Relaxed structures from a DFT study of an adlayer of Al(CH3) on Ir(211)

They can include metastable forms and reference structures, such as a clean host or a free molecule. Learned potentials proposed many of the starting structures, and made any amorphous part.

A slab (Al13C13H39Ir72), relaxed in rev-vdW-DF2 with the first 36 atoms held:
137
Lattice="10.5678 0 0 -2.1136 10.3543 0 0 0 27.5" pbc="T T F"
Ir 9.511 0.863 6
Ir 7.397 2.589 6
Ir 5.284 4.314 6
Ir 3.17 6.04 6
Ir 1.057 7.766 6
Ir -1.057 9.492 6
Ir 3.523 0 6.788
Ir 1.409 1.726 6.788
Ir -0.705 3.451 6.788
Ir 7.75 5.177 6.788
Ir 5.636 6.903 6.788
Ir 3.523 8.629 6.788
Ir 5.988 0.863 7.575
Ir 3.875 2.589 7.575
Ir 1.761 4.314 7.575
Ir -0.352 6.04 7.575
Ir 8.102 7.766 7.575
Ir 5.988 9.492 7.575
Ir 0 0 8.363
Ir 8.454 1.726 8.363
Ir 6.341 3.451 8.363
Ir 4.227 5.177 8.363
Ir 2.114 6.903 8.363
Ir 0 8.629 8.363
Ir 2.466 0.863 9.151
Ir 0.352 2.589 9.151
Ir 8.806 4.314 9.151
Ir 6.693 6.04 9.151
Ir 4.579 7.766 9.151
Ir 2.466 9.492 9.151
Ir 7.045 0 9.938
Ir 4.932 1.726 9.938
Ir 2.818 3.451 9.938
Ir 0.705 5.177 9.938
Ir -1.409 6.903 9.938
Ir 7.045 8.629 9.938
Ir 9.509 0.848 10.673
Ir 7.386 2.578 10.68
Ir 5.272 4.315 10.68
Ir 3.174 6.027 10.679
Ir 1.047 7.752 10.679
Ir -1.072 9.487 10.672
Ir 3.509 0 11.491
Ir 1.402 1.717 11.523
Ir 9.864 3.438 11.494
Ir 7.735 5.178 11.495
Ir 5.636 6.899 11.519
Ir 3.525 8.616 11.489
Ir 6.002 0.877 12.271
Ir 3.87 2.583 12.274
Ir 1.756 4.309 12.274
Ir -0.341 6.054 12.274
Ir 8.083 7.761 12.324
Ir 5.989 9.471 12.319
Ir 8.471 1.731 13.035
Ir 2.14 6.907 13.05
Ir 0.001 8.649 13.03
Ir -0.001 0.001 13.058
Ir 6.34 3.476 13.059
Ir 4.229 5.176 13.092
Ir 8.815 4.328 13.774
Ir 2.476 9.502 13.767
Ir 6.658 5.972 13.947
Ir 4.523 7.718 13.924
Ir 2.424 0.78 13.995
Ir 0.279 2.535 13.993
Ir 4.943 1.713 14.643
Ir 2.803 3.434 14.591
Ir 0.7 5.197 14.648
Ir 7.03 0.015 14.674
Ir -1.374 6.897 14.675
Ir 7.057 8.636 14.896
Al 7.362 2.543 15.145
Al 1.039 7.746 15.136
Al 9.429 0.785 15.266
Al -1.118 9.4 15.272
Al 5.172 4.189 15.38
Al 3.075 5.913 15.367
Al 3.135 1.645 16.288
Al 0.961 3.403 16.282
Al 7.335 6.55 16.271
Al 4.968 8.442 16.254
H 9.056 3.755 16.639
H 1.787 9.68 16.615
Al 5.88 0.739 16.725
H 7.429 4.408 16.75
Al -0.376 5.97 16.74
H 2.841 8.282 16.736
C 7.999 3.483 16.779
C 1.8 8.591 16.775
H 9.491 2.03 16.987
H 0.068 9.722 16.998
Al 7.623 9.358 17.321
C 9.396 1.021 17.394
C 5.217 4.07 17.384
C 3.056 5.933 17.371
C -0.904 9.435 17.403
H 2.717 4.923 17.624
H 5.876 3.25 17.662
H 4.204 3.779 17.672
H 8.388 0.994 17.817
H 7.858 3.059 17.782
H 2.32 6.628 17.769
H -0.734 8.45 17.844
H 1.429 8.36 17.782
H 3.985 6.099 17.909
H 5.497 4.926 17.997
H 10.108 1.065 18.222
C 4.68 8.379 18.234
H -1.005 10.158 18.216
C 3.09 1.338 18.267
C 0.644 3.329 18.261
C 7.421 6.26 18.256
H 7.76 5.252 18.52
H 3.625 8.409 18.523
H 3.599 0.419 18.578
H -0.354 3.678 18.552
C 6.068 0.98 18.706
H 2.081 1.281 18.672
H 0.75 2.33 18.681
C -0.093 6.233 18.705
H 6.455 6.407 18.749
H 8.111 6.966 18.723
H 5.105 7.477 18.682
H 5.173 9.224 18.717
H 3.581 2.185 18.765
H 1.386 3.959 18.769
H 5.644 1.934 19.037
H 0.942 6.001 18.978
H 7.108 0.948 19.057
H -0.301 7.253 19.057
H 5.539 0.182 19.242
H -0.742 5.569 19.289
C 7.441 9.165 19.334
H 7.019 10.103 19.736
H 6.848 8.35 19.751
H 8.457 9.073 19.757

A slab (Al13C13H39Ir72), relaxed in rev-vdW-DF2 with the first 36 atoms held:
137
Lattice="10.5678 0 0 -2.1136 10.3543 0 0 0 27.5" pbc="T T F"
Ir 9.511 0.863 6
Ir 7.397 2.589 6
Ir 5.284 4.314 6
Ir 3.17 6.04 6
Ir 1.057 7.766 6
Ir -1.057 9.492 6
Ir 3.523 0 6.788
Ir 1.409 1.726 6.788
Ir -0.705 3.451 6.788
Ir 7.75 5.177 6.788
Ir 5.636 6.903 6.788
Ir 3.523 8.629 6.788
Ir 5.988 0.863 7.575
Ir 3.875 2.589 7.575
Ir 1.761 4.314 7.575
Ir -0.352 6.04 7.575
Ir 8.102 7.766 7.575
Ir 5.988 9.492 7.575
Ir 0 0 8.363
Ir 8.454 1.726 8.363
Ir 6.341 3.451 8.363
Ir 4.227 5.177 8.363
Ir 2.114 6.903 8.363
Ir 0 8.629 8.363
Ir 2.466 0.863 9.151
Ir 0.352 2.589 9.151
Ir 8.806 4.314 9.151
Ir 6.693 6.04 9.151
Ir 4.579 7.766 9.151
Ir 2.466 9.492 9.151
Ir 7.045 0 9.938
Ir 4.932 1.726 9.938
Ir 2.818 3.451 9.938
Ir 0.705 5.177 9.938
Ir -1.409 6.903 9.938
Ir 7.045 8.629 9.938
Ir 9.492 0.852 10.661
Ir 7.387 2.575 10.685
Ir 5.279 4.309 10.67
Ir 3.159 6.027 10.685
Ir 1.05 7.745 10.661
Ir -1.068 9.478 10.676
Ir 1.396 1.725 11.482
Ir 9.856 3.44 11.502
Ir 7.748 5.172 11.5
Ir 5.632 6.9 11.5
Ir 3.513 8.619 11.502
Ir 1.411 10.341 11.482
Ir 5.983 0.857 12.294
Ir 3.888 2.605 12.258
Ir 1.757 4.308 12.294
Ir -0.353 6.051 12.314
Ir 8.093 7.755 12.335
Ir 5.999 9.493 12.314
Ir 10.553 0.025 12.997
Ir 0.028 8.619 12.997
Ir 8.456 1.745 13.081
Ir 6.358 3.461 13.069
Ir 4.233 5.196 13.069
Ir 2.132 6.909 13.081
Ir 2.474 0.873 13.754
Ir 8.81 4.336 13.8
Ir 4.6 7.773 13.8
Ir 6.65 5.987 13.917
Ir 0.284 2.5 14.005
Ir 2.393 9.407 14.006
Ir 4.884 1.713 14.645
Ir 2.815 3.402 14.645
Ir 0.664 5.158 14.667
Ir 4.921 10.311 14.667
Ir -1.363 6.964 14.895
Ir 7.096 8.686 14.895
Al -1.014 9.544 15.009
Al 7.236 2.412 15.24
Al 5.211 4.225 15.249
Al 3.03 5.847 15.24
Al 9.434 0.824 15.33
Al 1.033 7.682 15.329
H 2.209 0.559 16.248
Al 7.111 6.554 16.222
Al 0.966 3.28 16.265
Al 3.021 10.232 16.265
H 9.06 3.413 16.75
H 7.698 4.464 16.688
H 4.947 6.701 16.695
Al 3.86 2.571 16.794
C 7.967 3.411 16.793
C 3.862 6.758 16.795
H 3.65 7.831 16.752
Al -0.247 5.939 16.872
Al 5.869 9.575 16.872
C -0.471 10.211 16.896
Al 8.708 8.508 17.081
H 5.802 4.938 17.242
H 9.779 1.781 17.383
C 5.116 4.104 17.409
H 1.905 8.213 17.382
H 1.026 0.501 17.527
C 9.158 0.89 17.504
C 1.154 7.428 17.502
H 0.29 9.738 17.521
H 7.661 3.094 17.799
H 3.609 6.395 17.801
H 8.263 1.281 18.008
H 5.721 3.434 18.032
H 4.343 4.567 18.035
H 1.714 6.628 18.008
H 9.706 0.303 18.246
C 0.74 3.029 18.225
C 6.913 6.307 18.218
H 0.468 7.848 18.242
C 2.82 9.96 18.225
H 1.081 2.056 18.589
H -0.275 3.187 18.594
H 7.261 5.327 18.554
H 5.883 6.449 18.556
H 3.178 8.997 18.594
H 1.799 10.1 18.59
H 5.549 0.378 18.707
C 3.553 2.194 18.743
H 1.374 3.785 18.708
C -0.687 5.574 18.784
H 7.509 7.038 18.761
C 5.599 9.068 18.784
H 2.888 1.379 19.046
H 9.194 4.747 18.983
H 4.926 8.228 18.982
C -1.608 8.816 19.085
H 4.536 2.01 19.198
H 3.175 3.12 19.198
H -1.12 6.473 19.232
H 6.567 8.823 19.232
H 0.249 5.381 19.328
H -0.54 8.749 19.343
H -1.893 9.846 19.345
H 5.223 9.945 19.329
H 8.431 8.162 19.788

A slab (Al14C14H42Ir72), relaxed in rev-vdW-DF2 with the first 36 atoms held:
142
Lattice="10.5678 0 0 -2.1136 10.3543 0 0 0 27.5" pbc="T T F"
Ir 9.511 0.863 6
Ir 7.397 2.589 6
Ir 5.284 4.314 6
Ir 3.17 6.04 6
Ir 1.057 7.766 6
Ir -1.057 9.492 6
Ir 3.523 0 6.788
Ir 1.409 1.726 6.788
Ir -0.705 3.451 6.788
Ir 7.75 5.177 6.788
Ir 5.636 6.903 6.788
Ir 3.523 8.629 6.788
Ir 5.988 0.863 7.575
Ir 3.875 2.589 7.575
Ir 1.761 4.314 7.575
Ir -0.352 6.04 7.575
Ir 8.102 7.766 7.575
Ir 5.988 9.492 7.575
Ir 0 0 8.363
Ir 8.454 1.726 8.363
Ir 6.341 3.451 8.363
Ir 4.227 5.177 8.363
Ir 2.114 6.903 8.363
Ir 0 8.629 8.363
Ir 2.466 0.863 9.151
Ir 0.352 2.589 9.151
Ir 8.806 4.314 9.151
Ir 6.693 6.04 9.151
Ir 4.579 7.766 9.151
Ir 2.466 9.492 9.151
Ir 7.045 0 9.938
Ir 4.932 1.726 9.938
Ir 2.818 3.451 9.938
Ir 0.705 5.177 9.938
Ir -1.409 6.903 9.938
Ir 7.045 8.629 9.938
Ir 9.511 0.848 10.669
Ir 7.387 2.576 10.669
Ir 5.27 4.311 10.669
Ir 3.17 6.026 10.669
Ir 1.046 7.753 10.669
Ir -1.071 9.488 10.669
Ir 3.51 0.002 11.487
Ir 1.406 1.722 11.52
Ir -0.7 3.44 11.487
Ir 7.738 5.179 11.487
Ir 5.633 6.899 11.52
Ir 3.527 8.617 11.487
Ir 6.004 0.882 12.275
Ir 3.856 2.585 12.314
Ir 1.761 4.295 12.314
Ir -0.337 6.06 12.276
Ir 8.083 7.762 12.314
Ir 5.988 9.472 12.314
Ir 0.001 0.001 13.05
Ir 8.477 1.735 13.026
Ir 6.345 3.476 13.026
Ir 4.228 5.178 13.05
Ir 2.136 6.912 13.026
Ir 0.004 8.653 13.026
Ir 8.821 4.332 13.757
Ir 2.48 9.509 13.757
Ir 2.423 0.784 13.962
Ir 0.283 2.53 13.962
Ir 6.65 5.961 13.961
Ir 4.511 7.708 13.962
Ir 7.039 0.03 14.671
Ir 4.963 1.726 14.67
Ir 0.697 5.207 14.671
Ir -1.38 6.902 14.671
Ir 2.837 3.477 14.864
Ir 7.065 8.652 14.864
Al 7.364 2.548 15.114
Al 1.022 7.725 15.114
Al 9.43 0.776 15.264
Al 5.215 4.218 15.263
Al 3.088 5.956 15.263
Al -1.125 9.394 15.262
Al 3.097 1.439 16.249
Al 0.786 3.318 16.248
Al 7.318 6.61 16.248
Al 5.015 8.498 16.249
H 9.198 3.462 16.576
H 7.896 4.527 16.578
H 2.856 8.646 16.573
H 1.549 9.706 16.57
Al 5.919 0.778 16.74
C 8.115 3.467 16.714
Al -0.425 5.952 16.738
C 1.773 8.648 16.711
H 9.387 1.919 16.989
H 6.345 4.396 16.988
H 3.063 7.104 16.988
H -0.002 9.623 16.987
C 9.351 0.93 17.44
Al 3.376 4.145 17.356
C 5.382 4.17 17.438
C 3.012 6.117 17.439
Al 7.611 9.314 17.357
C -0.952 9.354 17.441
H 7.87 3.165 17.742
H 1.528 8.35 17.74
H 8.344 0.889 17.861
H 5.536 3.172 17.857
H 2.003 6.088 17.859
H -0.761 8.36 17.852
C 3.123 1.097 18.227
C 0.445 3.274 18.226
C 7.34 6.267 18.225
C 4.674 8.459 18.227
H 10.061 1.05 18.264
H 5.359 4.888 18.263
H 3.722 6.228 18.265
H -0.991 10.065 18.272
H 3.436 0.082 18.497
H -0.611 3.371 18.497
H 7.647 5.252 18.497
H 3.617 8.561 18.496
C 6.11 1.014 18.739
H 2.148 1.269 18.691
H 3.812 1.785 18.717
H 0.817 2.358 18.692
H 0.976 4.091 18.713
C -0.238 6.186 18.737
H 6.367 6.447 18.689
H 8.033 6.952 18.714
H 5.039 7.54 18.694
H 5.208 9.273 18.715
H 7.133 0.884 19.114
H 5.775 1.99 19.114
H 0.784 6.059 19.114
H -0.579 7.16 19.111
H -0.85 5.431 19.247
H 5.497 0.262 19.251
C 3.2 3.934 19.381
C 7.439 9.096 19.382
H 2.571 3.149 19.806
H 4.213 3.789 19.796
H 2.834 4.891 19.792
H 6.788 8.328 19.806
H 8.449 8.918 19.793
H 7.104 10.063 19.798

A slab (Al14C14H42Ir72), relaxed in rev-vdW-DF2 with the first 36 atoms held:
142
Lattice="10.5678 0 0 -2.1136 10.3543 0 0 0 27.5" pbc="T T F"
Ir 9.511 0.863 6
Ir 7.397 2.589 6
Ir 5.284 4.314 6
Ir 3.17 6.04 6
Ir 1.057 7.766 6
Ir -1.057 9.492 6
Ir 3.523 0 6.788
Ir 1.409 1.726 6.788
Ir -0.705 3.451 6.788
Ir 7.75 5.177 6.788
Ir 5.636 6.903 6.788
Ir 3.523 8.629 6.788
Ir 5.988 0.863 7.575
Ir 3.875 2.589 7.575
Ir 1.761 4.314 7.575
Ir -0.352 6.04 7.575
Ir 8.102 7.766 7.575
Ir 5.988 9.492 7.575
Ir 0 0 8.363
Ir 8.454 1.726 8.363
Ir 6.341 3.451 8.363
Ir 4.227 5.177 8.363
Ir 2.114 6.903 8.363
Ir 0 8.629 8.363
Ir 2.466 0.863 9.151
Ir 0.352 2.589 9.151
Ir 8.806 4.314 9.151
Ir 6.693 6.04 9.151
Ir 4.579 7.766 9.151
Ir 2.466 9.492 9.151
Ir 7.045 0 9.938
Ir 4.932 1.726 9.938
Ir 2.818 3.451 9.938
Ir 0.705 5.177 9.938
Ir -1.409 6.903 9.938
Ir 7.045 8.629 9.938
Ir 9.503 0.853 10.678
Ir 7.389 2.578 10.662
Ir 5.275 4.305 10.678
Ir 3.171 6.03 10.659
Ir 1.048 7.755 10.664
Ir -1.067 9.491 10.659
Ir 3.512 -0.001 11.485
Ir 1.404 1.721 11.518
Ir 9.857 3.448 11.507
Ir 7.747 5.17 11.507
Ir 5.633 6.897 11.518
Ir 3.524 8.618 11.485
Ir 6.003 0.881 12.286
Ir 3.856 2.578 12.313
Ir 1.766 4.304 12.297
Ir -0.351 6.041 12.281
Ir 8.091 7.768 12.297
Ir 5.982 9.471 12.314
Ir 8.455 1.747 13.04
Ir 6.362 3.456 13.04
Ir 4.224 5.182 13.04
Ir 2.131 6.904 13.012
Ir -0.002 8.646 13.012
Ir -2.108 10.353 13.04
Ir 2.474 9.502 13.758
Ir 0.324 2.583 13.893
Ir 8.792 4.296 13.872
Ir 6.694 6.011 13.893
Ir 2.409 0.776 13.956
Ir 4.506 7.693 13.956
Ir 7.018 0.001 14.687
Ir 4.938 1.699 14.687
Ir 0.706 5.233 14.663
Ir -1.355 6.915 14.663
Ir 2.815 3.442 14.901
Ir 7.036 8.623 14.901
Al 9.419 0.781 15.108
Al 5.222 4.207 15.108
Al 1.069 7.781 15.096
Al 7.366 2.55 15.265
Al 3.09 5.945 15.26
Al -1.133 9.394 15.259
Al 3.029 1.371 16.256
Al 0.775 3.461 16.32
Al 7.464 6.629 16.32
Al 4.964 8.419 16.255
Al 5.866 0.712 16.735
H 2.857 8.609 16.662
H 1.526 9.699 16.662
H 9.587 2.238 16.778
H 6.617 4.664 16.777
Al -0.323 6.075 16.768
C 1.771 8.64 16.779
H 0.579 1.314 16.884
H 5.399 6.008 16.883
C 10.058 1.277 17.017
C 5.581 4.933 17.016
H 2.384 6.852 17.083
H -0.103 8.886 17.082
Al 3.615 4.074 17.219
Al 7.496 9.533 17.219
C 7.545 2.769 17.318
C 2.89 5.944 17.405
C -1.095 9.197 17.404
H 8.23 3.607 17.525
H 7.96 1.903 17.841
H 6.613 3.003 17.841
H 2.035 5.384 17.81
H -1.47 8.246 17.808
H 1.535 8.352 17.814
H 9.877 1.207 18.098
H 5.548 4.742 18.098
C 2.84 1.031 18.226
H 3.507 6.262 18.243
C 4.67 8.166 18.225
H -0.907 9.864 18.243
C 0.475 3.566 18.337
C 7.627 6.356 18.337
H 3.092 0.011 18.524
H 3.62 8.208 18.524
H 1.847 1.263 18.626
H -0.592 3.714 18.57
H 7.986 5.341 18.571
H 5.096 7.24 18.625
C 5.833 0.672 18.718
C 0.022 6.498 18.733
H 5.168 8.975 18.75
H 3.533 1.682 18.751
H 0.746 2.605 18.785
H 6.63 6.429 18.785
H 1.02 4.323 18.902
H 8.259 7.042 18.903
H 1.078 6.408 19.01
H -0.277 7.515 19.011
H 6.846 0.526 19.109
H 5.488 1.635 19.109
H 3.079 10.242 19.138
C 3.756 3.811 19.212
C 7.21 9.618 19.212
H -0.538 5.813 19.381
H 4.612 3.204 19.542
H 6.445 10.336 19.541
H 3.927 4.822 19.623
H 8.167 9.986 19.623
H 2.863 3.411 19.708
H 6.995 8.664 19.708

A slab (Al14C14H42Ir72), relaxed in rev-vdW-DF2 with the first 36 atoms held:
142
Lattice="10.5678 0 0 -2.1136 10.3543 0 0 0 27.5" pbc="T T F"
Ir 9.511 0.863 6
Ir 7.397 2.589 6
Ir 5.284 4.314 6
Ir 3.17 6.04 6
Ir 1.057 7.766 6
Ir -1.057 9.492 6
Ir 3.523 0 6.788
Ir 1.409 1.726 6.788
Ir -0.705 3.451 6.788
Ir 7.75 5.177 6.788
Ir 5.636 6.903 6.788
Ir 3.523 8.629 6.788
Ir 5.988 0.863 7.575
Ir 3.875 2.589 7.575
Ir 1.761 4.314 7.575
Ir -0.352 6.04 7.575
Ir 8.102 7.766 7.575
Ir 5.988 9.492 7.575
Ir 0 0 8.363
Ir 8.454 1.726 8.363
Ir 6.341 3.451 8.363
Ir 4.227 5.177 8.363
Ir 2.114 6.903 8.363
Ir 0 8.629 8.363
Ir 2.466 0.863 9.151
Ir 0.352 2.589 9.151
Ir 8.806 4.314 9.151
Ir 6.693 6.04 9.151
Ir 4.579 7.766 9.151
Ir 2.466 9.492 9.151
Ir 7.045 0 9.938
Ir 4.932 1.726 9.938
Ir 2.818 3.451 9.938
Ir 0.705 5.177 9.938
Ir -1.409 6.903 9.938
Ir 7.045 8.629 9.938
Ir 9.511 0.848 10.669
Ir 7.387 2.576 10.669
Ir 5.27 4.311 10.669
Ir 3.17 6.026 10.669
Ir 1.046 7.753 10.669
Ir -1.071 9.488 10.669
Ir 3.51 0.002 11.487
Ir 1.406 1.722 11.52
Ir -0.7 3.44 11.487
Ir 7.738 5.179 11.486
Ir 5.633 6.899 11.519
Ir 3.527 8.617 11.486
Ir 6.004 0.882 12.276
Ir 3.856 2.585 12.314
Ir 1.761 4.295 12.314
Ir -0.336 6.06 12.276
Ir 8.083 7.762 12.314
Ir 5.988 9.472 12.314
Ir 0.001 0.001 13.05
Ir 8.478 1.734 13.026
Ir 6.345 3.476 13.025
Ir 4.228 5.178 13.049
Ir 2.136 6.912 13.026
Ir 0.004 8.653 13.026
Ir 8.821 4.331 13.757
Ir 2.48 9.509 13.757
Ir 2.423 0.784 13.963
Ir 0.283 2.53 13.962
Ir 6.65 5.961 13.961
Ir 4.511 7.709 13.961
Ir 7.039 0.03 14.671
Ir 4.964 1.726 14.67
Ir 0.698 5.207 14.67
Ir -1.38 6.902 14.671
Ir 2.838 3.477 14.863
Ir 7.065 8.651 14.865
Al 7.366 2.549 15.114
Al 1.021 7.723 15.114
Al 9.429 0.774 15.264
Al 5.216 4.219 15.264
Al 3.089 5.956 15.262
Al -1.125 9.393 15.264
Al 3.099 1.44 16.249
Al 0.789 3.319 16.248
Al 7.317 6.608 16.248
Al 5.014 8.497 16.248
H 9.201 3.454 16.573
H 7.904 4.525 16.584
H 2.854 8.651 16.575
H 1.544 9.706 16.566
Al 5.921 0.779 16.74
C 8.119 3.463 16.715
Al -0.426 5.951 16.738
C 1.771 8.649 16.71
H 9.416 1.915 16.987
H 6.353 4.37 16.989
H 3.053 7.107 16.987
H -0.005 9.629 16.99
C 9.356 0.93 17.442
Al 3.377 4.146 17.354
C 5.382 4.168 17.435
C 3.01 6.118 17.436
Al 7.61 9.313 17.359
C -0.953 9.354 17.445
H 7.878 3.159 17.743
H 1.524 8.353 17.739
H 8.345 0.908 17.857
H 5.517 3.171 17.863
H 2.002 6.081 17.856
H -0.758 8.359 17.854
C 3.127 1.097 18.227
C 0.449 3.273 18.226
C 7.34 6.266 18.225
C 4.671 8.457 18.226
H 10.062 1.042 18.271
H 5.367 4.893 18.253
H 3.719 6.23 18.262
H -0.993 10.062 18.279
H 3.44 0.082 18.495
H -0.607 3.369 18.497
H 7.646 5.25 18.498
H 3.615 8.559 18.495
C 6.115 1.013 18.739
H 2.153 1.268 18.693
H 3.817 1.784 18.717
H 0.821 2.355 18.689
H 0.981 4.089 18.715
C -0.238 6.183 18.737
H 6.368 6.448 18.69
H 8.034 6.95 18.713
H 5.036 7.538 18.692
H 5.207 9.27 18.714
H 7.137 0.875 19.113
H 5.788 1.991 19.115
H 0.785 6.055 19.112
H -0.577 7.157 19.112
H -0.85 5.427 19.246
H 5.497 0.265 19.251
C 3.201 3.94 19.38
C 7.434 9.093 19.383
H 2.585 3.144 19.806
H 4.216 3.815 19.796
H 2.817 4.891 19.788
H 6.784 8.324 19.806
H 8.444 8.916 19.795
H 7.098 10.059 19.799

A slab (Al14C14H42Ir72), relaxed in rev-vdW-DF2 with the first 36 atoms held:
142
Lattice="10.5678 0 0 -2.1136 10.3543 0 0 0 27.5" pbc="T T F"
Ir 9.511 0.863 6
Ir 7.397 2.589 6
Ir 5.284 4.314 6
Ir 3.17 6.04 6
Ir 1.057 7.766 6
Ir -1.057 9.492 6
Ir 3.523 0 6.788
Ir 1.409 1.726 6.788
Ir -0.705 3.451 6.788
Ir 7.75 5.177 6.788
Ir 5.636 6.903 6.788
Ir 3.523 8.629 6.788
Ir 5.988 0.863 7.575
Ir 3.875 2.589 7.575
Ir 1.761 4.314 7.575
Ir -0.352 6.04 7.575
Ir 8.102 7.766 7.575
Ir 5.988 9.492 7.575
Ir 0 0 8.363
Ir 8.454 1.726 8.363
Ir 6.341 3.451 8.363
Ir 4.227 5.177 8.363
Ir 2.114 6.903 8.363
Ir 0 8.629 8.363
Ir 2.466 0.863 9.151
Ir 0.352 2.589 9.151
Ir 8.806 4.314 9.151
Ir 6.693 6.04 9.151
Ir 4.579 7.766 9.151
Ir 2.466 9.492 9.151
Ir 7.045 0 9.938
Ir 4.932 1.726 9.938
Ir 2.818 3.451 9.938
Ir 0.705 5.177 9.938
Ir -1.409 6.903 9.938
Ir 7.045 8.629 9.938
Ir 9.51 0.848 10.669
Ir 7.387 2.576 10.669
Ir 5.27 4.311 10.669
Ir 3.17 6.026 10.669
Ir 1.046 7.753 10.669
Ir -1.071 9.488 10.669
Ir 3.511 0.002 11.486
Ir 1.406 1.722 11.52
Ir -0.7 3.44 11.487
Ir 7.737 5.18 11.487
Ir 5.634 6.899 11.52
Ir 3.527 8.617 11.486
Ir 6.004 0.883 12.276
Ir 3.856 2.584 12.314
Ir 1.762 4.295 12.314
Ir -0.337 6.059 12.275
Ir 8.083 7.762 12.314
Ir 5.988 9.472 12.314
Ir 0 0.002 13.05
Ir 8.477 1.736 13.027
Ir 6.346 3.476 13.027
Ir 4.229 5.178 13.05
Ir 2.137 6.911 13.024
Ir 0.004 8.653 13.024
Ir 8.822 4.333 13.756
Ir 2.479 9.508 13.757
Ir 2.422 0.783 13.96
Ir 0.284 2.533 13.963
Ir 6.651 5.962 13.964
Ir 4.51 7.706 13.96
Ir 7.037 0.027 14.671
Ir 4.959 1.723 14.671
Ir 0.7 5.21 14.67
Ir -1.376 6.905 14.67
Ir 2.84 3.474 14.864
Ir 7.063 8.655 14.864
Al 7.36 2.543 15.116
Al 1.027 7.729 15.112
Al 9.427 0.78 15.261
Al 5.22 4.215 15.262
Al 3.092 5.951 15.264
Al -1.128 9.397 15.264
Al 3.085 1.428 16.247
Al 0.792 3.329 16.25
Al 5.009 8.486 16.247
Al 7.33 6.62 16.25
H 9.198 3.466 16.563
H 7.894 4.529 16.561
H 2.857 8.64 16.585
H 1.554 9.704 16.586
Al 5.911 0.768 16.736
C 8.117 3.471 16.706
Al -0.415 5.963 16.742
C 1.773 8.643 16.719
H 9.447 1.934 16.984
H 6.345 4.47 16.987
H 3.002 7.086 16.99
H 0.003 9.531 16.991
C 9.358 0.951 17.439
Al 3.395 4.128 17.356
C 5.4 4.184 17.442
C 3.004 6.096 17.437
C -0.97 9.341 17.437
Al 7.593 9.33 17.355
H 7.876 3.177 17.737
H 1.525 8.339 17.746
H 8.347 0.952 17.853
H 5.606 3.195 17.857
H 1.998 6.021 17.859
H -0.846 8.341 17.861
C 3.103 1.084 18.224
C 0.451 3.294 18.228
C 7.365 6.28 18.229
C 4.668 8.434 18.224
H 10.066 1.045 18.27
H 5.348 4.897 18.271
H 3.712 6.233 18.259
H -0.976 10.063 18.257
H 3.403 0.067 18.498
H -0.606 3.402 18.495
H 7.682 5.266 18.496
H 3.612 8.525 18.497
C 6.098 0.996 18.732
H 2.131 1.272 18.689
H 3.8 1.764 18.713
H 0.809 2.372 18.695
H 0.99 4.104 18.718
C -0.219 6.202 18.742
H 6.391 6.446 18.696
H 8.052 6.97 18.718
H 5.047 7.519 18.688
H 5.196 9.253 18.712
H 7.12 0.863 19.108
H 5.762 1.971 19.108
H 0.804 6.071 19.117
H -0.549 7.18 19.117
H 5.483 0.242 19.24
H -0.833 5.453 19.258
C 3.232 3.906 19.381
C 7.406 9.129 19.38
H 2.559 3.157 19.806
H 4.237 3.696 19.786
H 2.928 4.881 19.801
H 6.81 8.318 19.807
H 8.423 9.031 19.8
H 6.996 10.071 19.785

A slab (Ir72), relaxed in rev-vdW-DF2 with the first 36 atoms held:
72
Lattice="10.5678 0 0 -2.1136 10.3543 0 0 0 27.5" pbc="T T F"
Ir 9.511 0.863 6
Ir 7.397 2.589 6
Ir 5.284 4.314 6
Ir 3.17 6.04 6
Ir 1.057 7.766 6
Ir -1.057 9.492 6
Ir 3.523 0 6.788
Ir 1.409 1.726 6.788
Ir -0.705 3.451 6.788
Ir 7.75 5.177 6.788
Ir 5.636 6.903 6.788
Ir 3.523 8.629 6.788
Ir 5.988 0.863 7.575
Ir 3.875 2.589 7.575
Ir 1.761 4.314 7.575
Ir -0.352 6.04 7.575
Ir 8.102 7.766 7.575
Ir 5.988 9.492 7.575
Ir 0 0 8.363
Ir 8.454 1.726 8.363
Ir 6.341 3.451 8.363
Ir 4.227 5.177 8.363
Ir 2.114 6.903 8.363
Ir 0 8.629 8.363
Ir 2.466 0.863 9.151
Ir 0.352 2.589 9.151
Ir 8.806 4.314 9.151
Ir 6.693 6.04 9.151
Ir 4.579 7.766 9.151
Ir 2.466 9.492 9.151
Ir 7.045 0 9.938
Ir 4.932 1.726 9.938
Ir 2.818 3.451 9.938
Ir 0.705 5.177 9.938
Ir -1.409 6.903 9.938
Ir 7.045 8.629 9.938
Ir 9.496 0.845 10.719
Ir 7.383 2.57 10.719
Ir 5.269 4.296 10.719
Ir 3.156 6.022 10.719
Ir 1.042 7.748 10.719
Ir -1.072 9.473 10.719
Ir 1.387 1.698 11.454
Ir 9.841 3.424 11.454
Ir 7.728 5.15 11.454
Ir 5.614 6.876 11.454
Ir 3.5 8.601 11.454
Ir 1.387 10.327 11.454
Ir 5.993 0.868 12.254
Ir 3.879 2.594 12.254
Ir 1.766 4.32 12.254
Ir -0.348 6.045 12.254
Ir 8.107 7.771 12.254
Ir 5.993 9.497 12.254
Ir 8.453 1.724 13.149
Ir 6.339 3.45 13.149
Ir 4.226 5.175 13.149
Ir 2.112 6.901 13.149
Ir -0.001 8.627 13.149
Ir 8.453 10.352 13.149
Ir 2.454 0.849 13.776
Ir 0.341 2.574 13.776
Ir 8.795 4.3 13.776
Ir 6.681 6.026 13.776
Ir 4.568 7.751 13.776
Ir 2.454 9.477 13.777
Ir 4.87 1.651 14.499
Ir 2.757 3.377 14.499
Ir 0.643 5.102 14.498
Ir 9.098 6.828 14.499
Ir 6.984 8.554 14.499
Ir 4.871 10.279 14.499
